Relaxed structures from a DFT study of F on C's site in SiC (P63mc)

They can include metastable forms and reference structures, such as a clean host or a free molecule. Learned potentials proposed many of the starting structures, and made any amorphous part.

A periodic cell (C199FSi200, net moment 1 μB), relaxed in DD-r2SCAN (15.1% exact exchange):
400
Lattice="15.3472 0 0 -7.6736 13.2911 0 0 0 20.0951" pbc="T T T"
Si 6.136 0.001 -0.001
Si 7.669 2.66 -0.002
Si 3.068 5.318 -0.001
Si 6.136 5.318 0
Si 9.204 5.319 -0.002
Si -4.606 7.977 -0.001
Si -1.535 7.975 0
Si 1.534 7.975 0
Si 4.602 7.975 -0.001
Si -3.07 10.633 0
Si -0.001 10.633 0
C 3.065 0.001 1.881
C 6.133 0.001 1.884
C 9.198 0.003 1.876
C 12.256 0.007 1.852
C 15.337 0.006 1.864
C 1.543 2.668 1.855
C 4.601 2.659 1.882
C 7.668 2.661 1.882
C 10.734 2.663 1.876
C 13.796 2.673 1.852
C 0 5.318 1.88
C 3.068 5.317 1.885
C 6.136 5.318 1.884
C 9.203 5.32 1.882
C 12.271 5.324 1.876
C -4.607 7.979 1.884
C -1.535 7.975 1.884
C 1.535 7.975 1.885
C 4.603 7.976 1.885
C 7.671 7.977 1.882
C -6.141 10.636 1.881
C -3.07 10.633 1.884
C 0 10.633 1.884
C 3.068 10.633 1.88
C 6.135 10.621 1.855
Si -0.006 1.81 2.44
Si 6.103 12.391 2.44
Si 3.066 1.774 2.507
Si 6.135 1.773 2.512
Si 9.201 1.774 2.508
Si 12.269 1.777 2.493
Si -1.543 4.442 2.5
Si 1.534 4.43 2.512
Si 4.602 4.431 2.513
Si 7.67 4.432 2.512
Si 10.738 4.436 2.508
Si -3.072 7.093 2.511
Si 0.001 7.089 2.514
Si 3.07 7.089 2.516
Si 6.138 7.09 2.513
Si 9.206 7.092 2.512
Si -4.605 9.75 2.513
Si -1.534 9.746 2.513
Si 1.535 9.746 2.514
Si 4.604 9.748 2.512
Si 7.671 9.749 2.507
Si -6.14 12.406 2.491
Si -3.072 12.404 2.513
Si -0.005 12.405 2.511
Si 3.055 12.406 2.5
C -0.013 1.821 4.299
C 6.09 12.392 4.299
C 3.064 1.767 4.399
C 6.133 1.77 4.402
C 9.199 1.772 4.396
C 12.269 1.778 4.387
C -1.544 4.445 4.388
C 1.533 4.415 4.409
C 4.603 4.427 4.403
C 7.67 4.432 4.402
C 10.738 4.438 4.396
C -3.071 7.096 4.4
C 0.004 7.084 4.404
C 3.074 7.086 4.407
C 6.141 7.092 4.403
C 9.207 7.095 4.402
C -1.53 9.744 4.402
C 1.541 9.745 4.404
C -4.607 9.758 4.404
C 4.616 9.756 4.409
C 7.676 9.755 4.399
C -6.172 12.424 4.411
C -3.081 12.402 4.404
C -0.007 12.403 4.4
C 3.052 12.406 4.388
Si 15.269 0.045 4.709
Si 3.064 0.003 5.033
Si 9.198 0.003 5.025
Si 12.255 0 4.991
Si 1.522 2.632 5.021
Si -1.546 2.678 4.991
Si 4.599 2.654 5.024
Si 7.668 2.659 5.024
Si 10.728 2.667 5.017
Si -0.001 5.309 5.025
Si 3.067 5.309 5.027
Si 6.137 5.318 5.024
Si 9.205 5.321 5.024
Si 12.271 5.324 5.025
Si -4.605 7.98 5.025
Si -1.531 7.971 5.024
Si 1.539 7.972 5.026
Si 4.61 7.981 5.027
Si 7.675 7.981 5.024
Si -3.063 10.629 5.025
Si 0.005 10.631 5.024
Si 3.075 10.638 5.025
Si 9.203 10.636 5.033
Si 6.155 10.657 5.021
Si -1.54 13.289 5.025
F 14.867 0.277 6.279
C 9.195 0.004 6.909
C 1.491 2.538 6.916
C 4.596 2.645 6.908
C -1.546 2.722 6.865
C 7.659 2.66 6.908
C 10.71 2.677 6.89
C 0.008 5.297 6.91
C 3.062 5.291 6.91
C 6.136 5.318 6.907
C 9.2 5.328 6.908
C 12.268 5.326 6.909
C -4.595 7.972 6.909
C -1.521 7.962 6.908
C 1.546 7.968 6.909
C 4.622 7.994 6.91
C 7.681 7.988 6.908
C -6.088 10.613 6.913
C -3.036 10.614 6.908
C 0.018 10.627 6.908
C 3.091 10.636 6.91
C 6.221 10.731 6.916
C -4.562 13.257 6.913
C -1.528 13.285 6.909
C 4.543 13.269 6.865
Si 4.617 0.875 7.541
Si 7.67 0.886 7.536
Si 10.729 0.911 7.541
Si -0.001 3.513 7.534
Si 3.044 3.494 7.536
Si 6.128 3.544 7.536
Si 12.249 3.544 7.541
Si 9.191 3.554 7.529
Si -1.532 6.188 7.535
Si 1.535 6.193 7.535
Si 4.604 6.202 7.536
Si 7.669 6.212 7.536
Si 10.742 6.205 7.536
Si -3.053 8.846 7.537
Si 0.011 8.854 7.536
Si 3.078 8.866 7.535
Si 6.17 8.908 7.536
Si 9.224 8.855 7.541
Si -4.557 11.492 7.539
Si -1.514 11.512 7.537
Si 1.548 11.524 7.535
Si 4.631 11.535 7.534
Si 1.558 0.711 7.64
Si 7.837 11.586 7.64
Si 13.346 1.156 7.689
C 4.611 0.88 9.432
C 7.673 0.886 9.428
C 10.734 0.884 9.434
C 0.001 3.533 9.429
C 3.065 3.535 9.426
C 6.135 3.544 9.427
C 9.204 3.547 9.422
C 12.275 3.553 9.434
C -1.531 6.198 9.427
C 1.536 6.198 9.426
C 4.604 6.203 9.425
C 7.672 6.206 9.427
C 10.742 6.203 9.428
C -3.061 8.855 9.428
C 0.006 8.857 9.426
C 3.074 8.862 9.426
C 6.145 8.869 9.426
C 9.217 8.859 9.432
C -4.591 11.511 9.435
C -1.525 11.515 9.428
C 1.541 11.519 9.427
C 4.615 11.524 9.429
C 1.559 0.878 9.496
C 13.812 0.886 9.45
C 7.693 11.502 9.496
Si 4.603 2.653 10.048
Si 7.672 2.659 10.046
Si 10.74 2.66 10.047
Si 0.002 5.311 10.046
Si 3.07 5.312 10.043
Si 6.138 5.317 10.046
Si 9.207 5.318 10.046
Si -1.527 7.969 10.048
Si 1.54 7.972 10.045
Si 4.608 7.977 10.043
Si 7.678 7.978 10.048
Si 0.008 10.629 10.048
Si 3.075 10.634 10.046
Si -1.538 2.673 10.073
Si 1.539 2.656 10.064
Si -3.07 5.321 10.053
Si -4.598 7.971 10.051
Si -6.118 10.621 10.077
Si -3.057 10.626 10.053
Si 6.143 10.631 10.064
Si -7.661 13.284 10.069
Si -4.583 13.279 10.077
Si -1.529 13.287 10.051
Si 1.53 13.289 10.052
Si 4.59 13.286 10.073
C -1.535 2.662 11.947
C 1.535 2.66 11.945
C 4.604 2.656 11.933
C 7.673 2.658 11.931
C 10.741 2.659 11.933
C -3.069 5.32 11.937
C 0.002 5.314 11.932
C 3.071 5.314 11.929
C 6.139 5.316 11.931
C 9.208 5.317 11.931
C -4.6 7.974 11.935
C -1.531 7.972 11.933
C 1.538 7.973 11.93
C 4.607 7.975 11.929
C 7.676 7.976 11.933
C -3.062 10.629 11.937
C 0.004 10.631 11.933
C 3.072 10.632 11.932
C 6.138 10.632 11.945
C -1.532 13.288 11.935
C 1.533 13.289 11.937
C 4.601 13.29 11.947
C 15.343 0.003 11.95
C -6.128 10.629 11.952
C -4.595 13.284 11.952
Si 0.001 1.774 12.572
Si 3.071 1.771 12.566
Si 6.14 1.77 12.56
Si 9.207 1.772 12.56
Si 12.274 1.775 12.566
Si -1.534 4.436 12.566
Si 1.536 4.431 12.564
Si 4.605 4.429 12.559
Si 7.674 4.43 12.559
Si 10.743 4.432 12.56
Si -3.066 7.089 12.563
Si 0.003 7.087 12.559
Si 3.072 7.087 12.556
Si 6.14 7.089 12.559
Si 9.21 7.089 12.56
Si -4.596 9.743 12.571
Si -1.529 9.743 12.562
Si 1.538 9.745 12.559
Si 4.604 9.745 12.564
Si 7.676 9.746 12.566
Si -6.137 12.404 12.571
Si -3.062 12.399 12.571
Si 0.001 12.402 12.563
Si 3.065 12.402 12.566
Si 6.138 12.404 12.572
C 9.207 1.772 14.45
C 4.604 4.43 14.449
C 7.673 4.431 14.449
C 10.742 4.432 14.45
C 0.001 7.089 14.45
C 3.07 7.088 14.447
C 6.139 7.089 14.449
C 1.535 9.746 14.45
C -0.001 1.774 14.458
C 3.07 1.772 14.454
C 6.139 1.771 14.451
C 12.276 1.773 14.453
C -1.535 4.433 14.454
C 1.535 4.432 14.453
C -3.068 7.091 14.453
C 9.209 7.089 14.451
C -4.6 9.746 14.458
C -1.532 9.746 14.452
C 4.603 9.745 14.453
C 7.674 9.746 14.454
C -6.139 12.405 14.458
C -3.066 12.402 14.458
C -0.001 12.403 14.453
C 3.067 12.404 14.454
C 6.137 12.405 14.458
Si -0.001 0.001 15.073
Si 3.071 -0.001 15.073
Si 6.14 -0.001 15.074
Si 9.206 0 15.071
Si 12.275 0 15.071
Si -1.536 2.661 15.071
Si 1.535 2.66 15.072
Si 4.605 2.658 15.071
Si 7.673 2.659 15.07
Si 10.74 2.66 15.069
Si -3.07 5.319 15.071
Si 0.001 5.319 15.072
Si 3.07 5.318 15.07
Si 6.139 5.317 15.07
Si 9.208 5.317 15.07
Si -4.603 7.974 15.074
Si -1.533 7.975 15.072
Si 1.536 7.974 15.07
Si 4.604 7.973 15.07
Si 7.674 7.974 15.071
Si -6.137 10.632 15.073
Si -3.066 10.631 15.076
Si 0.001 10.632 15.072
Si 3.068 10.631 15.072
Si 6.138 10.631 15.072
C -0.001 0.001 16.955
C 3.07 0 16.956
C 6.138 0 16.957
C 9.204 0 16.953
C 12.274 0.001 16.953
C -1.538 2.661 16.953
C 1.535 2.66 16.954
C 4.604 2.659 16.954
C 7.671 2.659 16.954
C 10.739 2.661 16.951
C -3.072 5.32 16.953
C -0.001 5.319 16.954
C 3.069 5.318 16.953
C 6.137 5.317 16.954
C 9.206 5.318 16.954
C -4.605 7.976 16.957
C -1.535 7.975 16.956
C 1.534 7.975 16.954
C 4.602 7.974 16.953
C 7.673 7.974 16.954
C -6.139 10.633 16.956
C -3.069 10.633 16.959
C -0.001 10.633 16.956
C 3.067 10.632 16.954
C 6.137 10.632 16.954
Si 1.535 0.887 17.578
Si 4.604 0.887 17.583
Si 7.671 0.888 17.583
Si 10.737 0.889 17.577
Si 13.809 0.888 17.576
Si -0.001 3.547 17.578
Si 3.071 3.547 17.579
Si 6.138 3.546 17.583
Si 9.205 3.546 17.581
Si 12.272 3.548 17.577
Si -1.536 6.204 17.583
Si 1.535 6.204 17.582
Si 4.603 6.203 17.583
Si 7.672 6.203 17.583
Si 10.74 6.204 17.583
Si -3.07 8.861 17.585
Si 0 8.861 17.584
Si 3.068 8.86 17.582
Si 6.137 8.858 17.579
Si 9.207 8.861 17.583
Si -4.604 11.519 17.583
Si -1.535 11.519 17.585
Si 1.533 11.519 17.583
Si 4.601 11.519 17.578
Si 7.673 11.518 17.578
C 1.534 0.888 19.466
C 4.602 0.888 19.473
C 7.668 0.888 19.472
C 10.733 0.892 19.462
C 13.807 0.89 19.463
C -0.002 3.548 19.465
C 3.072 3.549 19.465
C 6.136 3.546 19.473
C 9.202 3.548 19.471
C 12.268 3.55 19.462
C -1.537 6.204 19.472
C 1.534 6.204 19.473
C 4.602 6.204 19.474
C 7.67 6.204 19.473
C 10.738 6.206 19.472
C -3.071 8.861 19.475
C -0.001 8.861 19.474
C 3.068 8.861 19.473
C 6.136 8.856 19.465
C 9.206 8.862 19.473
C -4.605 11.52 19.473
C -1.536 11.52 19.475
C 1.533 11.52 19.472
C 4.6 11.519 19.465
C 7.671 11.518 19.466
Si 3.067 0.001 20.089
Si 9.202 0.002 20.089
Si 12.265 0.005 20.072
Si 15.344 0.002 20.074
Si 1.539 2.665 20.075
Si 4.602 2.66 20.093
Si 10.736 2.662 20.087
Si 13.802 2.667 20.072
Si -0.001 5.318 20.091
Si 12.273 5.321 20.089
Si 7.671 7.975 20.093
Si -6.141 10.634 20.089
Si 3.067 10.633 20.091
Si 6.135 10.626 20.075

A periodic cell (C199FSi200, charge +3), relaxed in r2SCAN:
400
Lattice="15.3894 0 0 -7.6947 13.3276 0 0 0 20.1543" pbc="T T T"
C -0.001 0 1.888
C 3.076 0.001 1.888
C 6.155 0.001 1.888
C 9.233 0.001 1.888
C 12.312 0 1.887
C -1.539 2.666 1.888
C 1.536 2.668 1.889
C 4.615 2.667 1.889
C 7.693 2.666 1.888
C 10.771 2.666 1.888
C -0.003 5.326 1.891
C 3.076 5.332 1.893
C 6.154 5.332 1.888
C 9.232 5.331 1.888
C 12.31 5.33 1.891
C -4.617 7.997 1.888
C -1.552 8.004 1.88
C 1.542 8.002 1.891
C 4.613 7.998 1.889
C 7.693 7.998 1.888
C -6.156 10.662 1.888
C -3.078 10.662 1.888
C 0 10.664 1.891
C 3.077 10.662 1.888
C 6.155 10.663 1.888
Si -0.009 7.113 2.151
Si -0.001 1.771 2.513
Si 3.081 1.775 2.512
Si 6.157 1.779 2.517
Si 9.23 1.779 2.517
Si 12.305 1.774 2.512
Si -1.557 4.431 2.501
Si 1.551 4.434 2.501
Si 4.624 4.438 2.517
Si 7.694 4.441 2.517
Si 10.762 4.438 2.516
Si -3.097 7.099 2.505
Si 3.091 7.102 2.501
Si 6.159 7.106 2.512
Si 9.228 7.106 2.514
Si -4.622 9.776 2.515
Si -1.541 9.795 2.505
Si 1.54 9.795 2.501
Si 4.622 9.778 2.513
Si 7.695 9.774 2.517
Si -6.156 12.439 2.517
Si -3.079 12.445 2.514
Si 3.077 12.446 2.512
Si 6.156 12.439 2.516
Si -0.001 12.451 2.516
C -0.001 1.773 4.415
C 3.082 1.777 4.412
C 6.155 1.779 4.414
C 9.231 1.779 4.414
C 12.303 1.775 4.411
C -1.549 4.44 4.409
C 4.612 4.446 4.415
C 7.693 4.442 4.414
C 10.773 4.444 4.414
C 1.54 4.454 4.408
C -3.073 7.103 4.409
C 3.069 7.102 4.408
C 6.158 7.104 4.411
C 9.232 7.105 4.412
C -4.617 9.774 4.414
C -1.533 9.772 4.409
C 1.536 9.783 4.409
C 4.62 9.777 4.415
C 7.696 9.773 4.414
C -6.155 12.438 4.414
C -3.076 12.443 4.412
C -0.001 12.438 4.414
C 3.076 12.448 4.411
C 6.155 12.44 4.415
F -0.185 7.215 4.491
Si 6.155 0.006 5.043
Si 9.231 0.008 5.043
Si 1.547 2.619 5.05
Si 13.837 2.617 5.049
Si 4.622 2.664 5.044
Si 7.693 2.666 5.042
Si 10.764 2.664 5.043
Si 6.16 5.327 5.043
Si 9.228 5.329 5.043
Si 4.662 8.013 5.05
Si 7.698 8.001 5.042
Si 10.745 8.005 5.045
Si -3.099 10.682 5.045
Si 3.113 10.698 5.049
Si 6.167 10.667 5.043
Si 9.23 10.664 5.042
Si -4.619 13.323 5.043
Si 4.62 13.326 5.043
Si 7.696 13.316 5.043
Si 3.094 5.322 5.06
Si 12.29 5.325 5.056
Si -1.707 8.093 5.106
Si -0.006 10.683 5.056
Si -0.008 5.003 5.16
Si 1.819 8.168 5.16
C 3.079 -0.001 6.928
C 6.156 0.001 6.927
C 9.234 0.002 6.928
C 12.311 0 6.928
C 1.54 2.662 6.93
C 4.617 2.665 6.928
C 7.694 2.666 6.928
C 10.771 2.665 6.928
C 13.849 2.661 6.93
C -0.001 5.335 6.937
C 3.081 5.329 6.93
C 6.156 5.331 6.928
C 9.233 5.33 6.927
C 12.309 5.328 6.929
C -4.617 7.996 6.927
C -1.531 7.992 6.925
C 1.535 7.995 6.937
C 4.621 7.997 6.93
C 7.696 7.996 6.927
C -6.155 10.662 6.928
C -3.077 10.663 6.927
C 0.001 10.666 6.929
C 3.081 10.666 6.93
C 6.157 10.663 6.929
C -7.694 13.326 6.929
Si 1.541 0.876 7.569
Si 4.618 0.888 7.565
Si 7.694 0.892 7.565
Si 10.772 0.889 7.565
Si 13.85 0.877 7.57
Si -0.001 3.512 7.592
Si 3.086 3.545 7.57
Si 12.303 3.546 7.569
Si 6.158 3.553 7.565
Si 9.231 3.553 7.565
Si -1.562 6.213 7.573
Si 1.561 6.207 7.574
Si 4.629 6.217 7.57
Si 7.696 6.219 7.565
Si 10.762 6.219 7.568
Si -3.099 8.898 7.578
Si -0.005 8.908 7.573
Si 3.114 8.907 7.592
Si 6.168 8.89 7.569
Si 9.23 8.888 7.566
Si 7.697 11.549 7.566
Si -4.621 11.553 7.566
Si -1.543 11.561 7.568
Si 1.542 11.562 7.569
Si 4.626 11.557 7.57
C 1.538 6.22 9.45
C 1.539 0.888 9.456
C 4.617 0.889 9.455
C 7.695 0.889 9.455
C 10.773 0.889 9.455
C 13.851 0.888 9.457
C 0 3.554 9.463
C 3.078 3.554 9.456
C 6.156 3.554 9.455
C 9.233 3.554 9.455
C 12.311 3.554 9.455
C -1.539 6.22 9.45
C 4.617 6.22 9.456
C 7.695 6.22 9.455
C 10.772 6.219 9.455
C -3.077 8.885 9.456
C 0 8.885 9.45
C 3.078 8.886 9.463
C 6.157 8.885 9.456
C 9.234 8.885 9.455
C -4.616 11.55 9.455
C -1.539 11.551 9.455
C 1.539 11.551 9.455
C 4.618 11.551 9.457
C 7.695 11.55 9.456
Si 3.08 0 10.084
Si 6.156 0.003 10.083
Si 9.233 0.004 10.083
Si 12.31 0.001 10.085
Si 1.545 2.661 10.088
Si 4.62 2.664 10.084
Si 7.695 2.666 10.083
Si 10.769 2.664 10.083
Si 13.844 2.661 10.088
Si -0.001 5.332 10.086
Si 3.082 5.329 10.085
Si 6.159 5.329 10.084
Si 9.231 5.329 10.083
Si 12.306 5.329 10.084
Si -1.54 7.997 10.085
Si 1.538 7.997 10.086
Si 4.624 7.994 10.088
Si 7.696 7.995 10.084
Si 10.768 7.995 10.084
Si -6.156 10.662 10.084
Si -3.079 10.667 10.084
Si 0 10.668 10.084
Si 3.079 10.67 10.088
Si 6.158 10.663 10.085
Si -7.694 13.326 10.085
C 0 0 11.968
C 3.078 0 11.968
C 6.155 0 11.967
C 9.233 0 11.967
C 12.311 0 11.969
C -1.539 2.665 11.969
C 1.539 2.665 11.969
C 4.616 2.666 11.967
C 7.694 2.666 11.967
C 10.772 2.666 11.967
C -3.078 5.331 11.966
C 0 5.332 11.965
C 3.077 5.332 11.966
C 6.155 5.331 11.967
C 9.233 5.331 11.967
C -4.617 7.997 11.967
C -1.539 7.997 11.965
C 1.538 7.997 11.965
C 4.617 7.997 11.968
C 7.695 7.997 11.968
C -6.156 10.662 11.968
C -3.078 10.662 11.967
C 0 10.662 11.966
C 3.078 10.663 11.969
C 6.156 10.662 11.968
Si 0 1.775 12.6
Si 3.079 1.776 12.6
Si 6.156 1.778 12.599
Si 9.233 1.778 12.599
Si 12.31 1.777 12.6
Si -1.541 4.442 12.598
Si 1.54 4.442 12.598
Si 4.618 4.442 12.598
Si 7.695 4.442 12.599
Si 10.77 4.442 12.598
Si -3.08 7.108 12.598
Si -0.001 7.109 12.598
Si 3.079 7.108 12.598
Si 6.157 7.108 12.6
Si 9.232 7.108 12.599
Si -4.618 9.774 12.599
Si -1.54 9.775 12.598
Si 1.539 9.776 12.598
Si 4.618 9.775 12.6
Si 7.695 9.774 12.6
Si -6.156 12.439 12.6
Si -3.078 12.44 12.599
Si 0 12.441 12.598
Si 3.077 12.441 12.6
Si 6.156 12.439 12.6
C -0.001 1.777 14.493
C 3.078 1.777 14.493
C 6.155 1.778 14.493
C 9.233 1.778 14.493
C 12.311 1.777 14.493
C -1.54 4.443 14.491
C 1.538 4.443 14.491
C 4.617 4.443 14.492
C 7.694 4.443 14.493
C 10.771 4.443 14.492
C -3.079 7.108 14.491
C -0.001 7.109 14.491
C 3.078 7.108 14.491
C 6.155 7.108 14.493
C 9.233 7.108 14.492
C -4.617 9.774 14.492
C -1.54 9.774 14.491
C 1.538 9.774 14.491
C 4.616 9.774 14.493
C 7.694 9.774 14.494
C -6.156 12.44 14.494
C -3.078 12.44 14.492
C -0.001 12.44 14.492
C 3.077 12.44 14.493
C 6.155 12.44 14.494
Si 0 0 15.115
Si 3.077 0 15.114
Si 6.155 0.001 15.114
Si 9.233 0.001 15.114
Si 12.311 0 15.114
Si 1.539 2.664 15.112
Si 4.617 2.666 15.114
Si 7.694 2.666 15.114
Si 10.771 2.666 15.114
Si 13.849 2.665 15.112
Si -0.001 5.33 15.108
Si 3.079 5.331 15.11
Si 6.156 5.331 15.114
Si 9.232 5.331 15.114
Si 12.309 5.331 15.11
Si -1.541 7.998 15.108
Si 1.539 7.998 15.108
Si 4.618 7.997 15.112
Si 7.694 7.997 15.114
Si 10.77 7.997 15.111
Si -6.157 10.663 15.114
Si -3.08 10.664 15.111
Si -0.001 10.665 15.11
Si 3.078 10.664 15.112
Si 6.156 10.663 15.115
C -0.001 0 17.006
C 3.077 0.001 17.005
C 6.155 0.001 17.005
C 9.233 0.001 17.005
C 12.311 0.001 17.005
C 1.539 2.666 17.005
C 4.616 2.666 17.005
C 7.694 2.666 17.005
C 10.771 2.666 17.005
C 13.849 2.665 17.004
C -0.001 5.331 17.002
C 3.079 5.331 17.003
C 6.155 5.331 17.005
C 9.232 5.331 17.005
C 12.309 5.33 17.002
C -1.541 7.998 17.002
C 1.539 7.998 17.002
C 4.617 7.997 17.005
C 7.694 7.997 17.005
C 10.77 7.997 17.003
C -6.157 10.663 17.005
C -3.079 10.664 17.003
C -0.001 10.665 17.002
C 3.077 10.664 17.004
C 6.155 10.663 17.006
Si 1.538 0.887 17.63
Si 4.616 0.889 17.631
Si 7.694 0.89 17.631
Si 10.772 0.889 17.631
Si 13.85 0.887 17.63
Si -0.001 3.55 17.62
Si 3.079 3.553 17.628
Si 6.156 3.554 17.631
Si 9.232 3.554 17.631
Si 12.309 3.553 17.628
Si -1.544 6.218 17.614
Si 1.541 6.218 17.614
Si 4.618 6.22 17.628
Si 7.694 6.22 17.631
Si 10.769 6.22 17.628
Si -3.084 8.889 17.619
Si -0.001 8.89 17.614
Si 3.081 8.888 17.62
Si 6.157 8.886 17.63
Si 9.231 8.886 17.63
Si -4.619 11.552 17.63
Si -1.541 11.554 17.628
Si 1.539 11.554 17.628
Si 4.618 11.552 17.63
Si 7.694 11.551 17.631
C 1.538 0.889 19.531
C 4.616 0.89 19.531
C 7.694 0.89 19.53
C 10.772 0.889 19.53
C 13.85 0.888 19.53
C -0.001 3.547 19.528
C 3.077 3.555 19.531
C 6.155 3.555 19.53
C 9.232 3.555 19.53
C 12.31 3.554 19.53
C -1.543 6.22 19.521
C 1.539 6.219 19.523
C 4.615 6.22 19.531
C 7.693 6.22 19.531
C 10.771 6.22 19.53
C -3.088 8.891 19.524
C -0.002 8.889 19.521
C 3.083 8.89 19.528
C 6.155 8.886 19.531
C 9.231 8.886 19.53
C -4.619 11.552 19.53
C -1.54 11.552 19.53
C 1.538 11.552 19.53
C 4.617 11.551 19.53
C 7.694 11.551 19.531
Si -0.001 -0.001 20.148
Si 3.078 0.001 20.148
Si 6.155 0.005 20.148
Si 9.232 0.005 20.147
Si 12.31 0.001 20.147
Si 1.543 2.661 20.145
Si 4.619 2.665 20.148
Si 7.694 2.666 20.149
Si 10.768 2.665 20.147
Si 13.844 2.66 20.144
Si -0.003 5.319 20.092
Si 3.084 5.328 20.141
Si 6.157 5.329 20.148
Si 9.23 5.329 20.148
Si 12.302 5.327 20.141
Si -1.556 8.006 20.091
Si 1.548 8.005 20.092
Si 4.623 7.996 20.145
Si 7.694 7.996 20.148
Si 10.763 7.996 20.145
Si -6.158 10.663 20.149
Si -3.082 10.671 20.145
Si -0.001 10.673 20.141
Si 3.079 10.671 20.144
Si 6.156 10.663 20.148
